Relaxed structures from a DFT study of an O vacancy holding one H in amorphous In-Ga-Zn oxide (In:Ga:Zn = 1:4:1)

They can include metastable forms and reference structures, such as a clean host or a free molecule. Learned potentials proposed many of the starting structures, and made any amorphous part.

A periodic cell (Ga48HIn12O101Zn12, charge +1), relaxed in r2SCAN:
174
Lattice="12.8658 0 0 0 12.8658 0 0 0 12.8658" pbc="T T T"
O 4.691 6.346 0.035
O 10.305 1.507 0.179
O 12.486 3.546 0.387
Ga 9.761 6.783 0.368
O 7.394 1.776 0.481
O 1.67 6.928 0.549
In 6.605 7.106 0.615
Zn 7.753 10.049 0.589
O 4.32 0.397 0.719
Ga 7.936 3.835 0.704
Ga 8.801 0.636 0.835
Zn 4.641 4.524 0.756
O 9.582 4.79 0.779
Ga 4.325 11.273 0.754
O 11.529 6.999 0.868
O 0.197 9.338 0.856
O 2.369 11.612 1.046
O 8.889 11.555 1.028
Zn 12.172 5.249 1.152
Ga 5.731 1.484 1.342
Ga 11.52 2.279 1.36
O 6.655 5.139 1.432
In 2.007 0.823 1.459
O 6.486 8.966 1.527
O 12.776 1.026 1.869
O 3.079 4.546 1.923
Ga 1.937 5.963 2.074
O 9.097 6.926 2.171
O 5.326 3.014 2.282
Ga 12.485 9.585 2.525
O 11.697 11.336 2.546
O 9.442 0.67 2.619
O 8.091 3.331 2.608
O 4.463 10.742 2.563
Ga 9.889 11.731 2.617
O 6.42 0.458 2.801
O 0.366 5.346 2.777
O 10.974 3.189 2.883
O 2.492 2.062 3.019
In 9.486 4.892 2.955
Zn 2.557 10.881 2.985
O 2.834 7.234 3.123
Ga 5.648 9.389 3.076
Ga 3.768 3.389 3.282
Ga 6.49 4.301 3.276
Ga 12.756 12.676 3.258
O 1.181 9.707 3.484
Ga 9.863 7.725 3.603
O 1.684 12.558 3.58
O 11.197 8.925 3.669
O 5.611 7.692 3.809
In 8.024 1.579 3.919
O 4.81 4.829 4.033
Ga 4.208 6.508 4.111
O 7.601 5.543 4.191
O 6.512 10.606 4.231
Ga 5.729 12.297 4.166
O 10.49 6.077 4.435
Ga 1.955 8.291 4.44
O 8.344 8.538 4.361
O 9.449 11.333 4.385
Ga 11.25 2.265 4.475
O 11.748 0.458 4.63
Ga 2.777 0.977 4.559
O 4.177 2.219 4.814
In 12.768 5.476 4.813
O 0.333 7.527 4.779
O 6.87 3.115 4.939
O 4.025 12.359 4.943
Ga 7.153 7.203 4.96
Ga 8.12 10.215 5.079
O 3.298 9.385 5.18
O 9.605 2.068 5.26
O 12.421 3.36 5.329
O 6.739 0.447 5.462
Ga 11.998 8.819 5.539
Ga 10.877 11.883 5.532
O 3.341 6.891 5.694
Ga 5.675 2.032 5.819
O 12.171 10.655 5.772
O 1.689 4.862 5.917
Zn 7.71 4.534 6.049
O 1.843 1.542 6.132
Ga 3.475 11.008 6.12
Ga 1.045 3.225 6.416
Ga 10.136 6.162 6.39
O 8.365 6.648 6.433
O 6.081 7.682 6.422
O 10.488 8.234 6.487
Ga 4.359 8.344 6.519
O 1.765 11.551 6.572
O 11.906 5.882 6.802
O 8.104 10.655 6.846
O 9.453 4.357 6.901
O 0.454 8.665 7.024
Ga 9.701 2.551 7.075
O 4.789 10.144 7.069
O 10.174 12.508 7.069
Zn 7.955 12.699 7.057
Ga 2.625 5.99 7.225
O 6.368 5.103 7.361
Ga 1.917 0.306 7.496
Ga 0.596 10.411 7.544
O 5.277 2.323 7.574
O 8.297 1.613 7.812
Ga 7.146 6.799 7.842
Zn 9.449 9.218 7.813
O 11.242 2.018 7.936
Ga 12.7 7.152 7.873
O 3.415 4.492 8.049
O 3.652 7.577 8.054
O 3.58 12.641 8.174
Ga 11.473 -0.001 8.324
O 0.895 3.263 8.28
Ga 5.208 4.096 8.266
In 6.434 10.332 8.307
O 7.597 8.558 8.492
O 6.509 12.486 8.492
O 0.484 0.39 8.603
O 1.329 6.334 8.56
O 12.079 10.926 8.64
Ga 5.059 0.914 8.866
O 2.029 10.124 8.879
Ga 12.068 3.209 9.057
O 11.613 7.684 9.249
Ga 2.475 3.476 9.277
Ga 2.958 8.588 9.423
O 7.87 6.253 9.493
Ga 8.026 1.476 9.621
O 11.107 4.665 9.622
Ga 3.285 11.413 9.605
O 3.485 2.011 9.685
O 9.692 9.753 9.794
O 4.36 9.884 9.873
O 6.317 2.01 10
O 10.823 0.079 10.061
O 5.224 4.639 10.059
O 9.247 2.694 10.232
In 8.948 4.72 10.313
Zn 9.495 11.555 10.269
Ga 11.44 6.302 10.438
In 11.918 9.637 10.364
O 6.925 10.332 10.421
Zn 1.627 6.15 10.536
In 8.235 8.16 10.531
O 4.868 12.67 10.541
In 0.366 0.151 10.7
O 12.479 2.246 10.686
O 3.211 7.274 10.727
O 8.185 0.017 10.875
O 1.879 4.181 10.873
Zn 4.966 6.365 10.857
Ga 6.542 12.055 10.991
O 2.332 12.171 11.009
Zn 10.566 1.683 11.166
Ga 5.978 3.38 11.168
O 0.99 8.81 11.212
O 9.812 6.423 11.327
O 6.154 7.901 11.352
Ga 5.367 9.588 11.434
O 12.854 6.179 11.54
In 3.644 1.187 11.618
O 12.546 11.365 11.63
O 7.465 4.238 11.818
H 11.301 8.661 11.799
Ga 0.76 3.165 11.898
O 1.698 1.607 12.381
In 1.438 10.498 12.385
O 4.832 2.829 12.485
O 3.823 9.654 12.625
O 6.019 11.129 12.64
Zn 3.255 7.725 12.716
Ga 0.093 7.768 12.668
O 8.447 8.18 12.708

A periodic cell (Ga48HIn12O101Zn12, charge +1), relaxed in HSE06:
174
Lattice="12.8658 0 0 0 12.8658 0 0 0 12.8658" pbc="T T T"
O 4.692 6.357 0.029
O 10.313 1.495 0.188
O 12.479 3.545 0.365
Ga 9.769 6.782 0.373
O 7.405 1.78 0.502
O 1.678 6.958 0.588
In 6.597 7.115 0.593
Zn 7.747 10.058 0.58
O 4.353 0.385 0.705
Ga 7.93 3.849 0.709
Ga 4.339 11.27 0.733
Zn 4.637 4.528 0.753
O 9.571 4.796 0.794
Ga 8.807 0.645 0.853
O 11.538 6.992 0.856
O 0.16 9.358 0.87
O 2.373 11.628 1.022
O 8.889 11.565 1.04
Zn 12.2 5.249 1.151
Ga 5.74 1.481 1.347
Ga 11.526 2.286 1.355
O 6.658 5.158 1.423
In 2.007 0.827 1.46
O 6.509 8.954 1.535
O 12.782 1.035 1.867
O 3.082 4.546 1.929
Ga 1.949 5.964 2.089
O 9.126 6.935 2.178
O 5.338 3.018 2.273
Ga 12.472 9.597 2.543
O 4.455 10.717 2.534
O 9.425 0.673 2.636
O 8.089 3.353 2.616
O 11.689 11.347 2.568
Ga 9.883 11.741 2.623
O 6.42 0.476 2.821
O 0.375 5.354 2.789
O 10.968 3.186 2.876
In 9.483 4.906 2.949
Zn 2.55 10.889 2.948
O 2.526 2.043 3.009
Ga 5.651 9.392 3.066
O 2.834 7.218 3.153
Ga 3.784 3.383 3.273
Ga 6.493 4.317 3.268
Ga 12.755 12.692 3.254
O 1.188 9.705 3.465
Ga 9.866 7.727 3.621
O 1.68 12.561 3.568
O 11.207 8.915 3.689
O 5.603 7.71 3.826
In 8.018 1.604 3.92
O 4.815 4.83 4.014
Ga 4.218 6.508 4.129
O 7.595 5.557 4.188
O 6.512 10.618 4.215
Ga 5.739 12.31 4.182
O 10.487 6.071 4.432
Ga 1.945 8.298 4.424
O 8.346 8.541 4.373
O 9.453 11.32 4.382
Ga 2.788 0.97 4.548
Ga 11.241 2.27 4.47
O 11.743 0.462 4.623
O 4.182 2.213 4.812
In 12.78 5.478 4.82
O 0.344 7.529 4.809
O 6.868 3.121 4.94
O 4.024 12.34 4.933
Ga 7.152 7.212 4.964
Ga 8.113 10.222 5.072
O 3.287 9.35 5.197
O 9.602 2.069 5.258
O 12.422 3.358 5.317
O 6.734 0.463 5.469
Ga 10.881 11.877 5.518
Ga 11.996 8.815 5.563
O 3.377 6.852 5.72
Ga 5.674 2.047 5.822
O 12.164 10.65 5.791
O 1.682 4.846 5.92
Zn 7.703 4.549 6.046
O 1.844 1.53 6.109
Ga 3.472 10.98 6.101
Ga 1.039 3.209 6.404
Ga 10.136 6.152 6.38
O 8.368 6.644 6.429
O 6.085 7.669 6.429
O 10.484 8.225 6.494
Ga 4.362 8.322 6.527
O 1.773 11.52 6.579
O 11.903 5.885 6.79
O 8.082 10.655 6.838
O 9.451 4.354 6.886
O 10.171 12.496 7.05
Ga 9.694 2.556 7.07
O 0.431 8.665 7.05
O 4.787 10.132 7.059
Zn 7.924 12.704 7.065
Ga 2.624 5.973 7.224
O 6.381 5.102 7.384
Ga 1.91 0.288 7.463
O 5.283 2.331 7.577
Ga 0.594 10.402 7.573
O 8.311 1.604 7.826
Ga 7.164 6.791 7.844
Zn 9.428 9.208 7.811
O 11.23 2.027 7.937
Ga 12.696 7.138 7.878
O 3.42 4.49 8.06
O 3.641 7.583 8.059
O 3.553 12.662 8.193
Ga 11.448 0.018 8.294
O 0.901 3.231 8.267
Ga 5.21 4.099 8.274
In 6.423 10.326 8.291
O 0.458 0.38 8.542
O 1.325 6.311 8.543
O 7.58 8.552 8.493
O 6.475 12.477 8.496
O 12.094 10.927 8.683
Ga 5.043 0.923 8.871
O 2.025 10.129 8.9
Ga 12.084 3.189 9.065
Ga 2.472 3.464 9.268
O 11.631 7.659 9.267
Ga 2.979 8.608 9.418
O 7.93 6.259 9.485
Ga 8.032 1.49 9.63
Ga 3.268 11.433 9.62
O 3.511 2.032 9.702
O 11.14 4.642 9.653
O 9.676 9.74 9.793
O 4.351 9.908 9.875
O 10.82 0.084 10.037
O 6.321 2.007 10.002
O 5.247 4.651 10.059
O 9.252 2.7 10.246
In 8.967 4.722 10.336
Zn 9.5 11.551 10.258
In 11.903 9.611 10.378
O 6.91 10.334 10.388
Zn 1.627 6.143 10.514
Ga 11.459 6.286 10.463
In 8.231 8.156 10.523
O 4.846 12.675 10.55
In 0.314 0.084 10.613
O 12.507 2.195 10.684
O 3.195 7.292 10.722
O 8.176 0.008 10.841
O 1.849 4.17 10.847
Zn 4.945 6.374 10.86
Ga 6.531 12.056 10.945
O 2.283 12.197 10.997
Zn 10.573 1.677 11.171
Ga 5.985 3.382 11.162
O 9.835 6.393 11.345
O 6.154 7.907 11.338
O 0.973 8.84 11.257
Ga 5.371 9.595 11.419
In 3.653 1.205 11.627
O 0.014 6.203 11.551
O 12.5 11.369 11.634
O 7.476 4.224 11.816
H 11.255 8.664 11.799
Ga 0.772 3.139 11.898
O 1.772 1.667 12.438
In 1.377 10.533 12.406
O 4.846 2.839 12.479
O 3.848 9.661 12.618
O 6.039 11.122 12.613
Zn 3.25 7.744 12.707
Ga 0.108 7.777 12.691
O 8.438 8.153 12.692
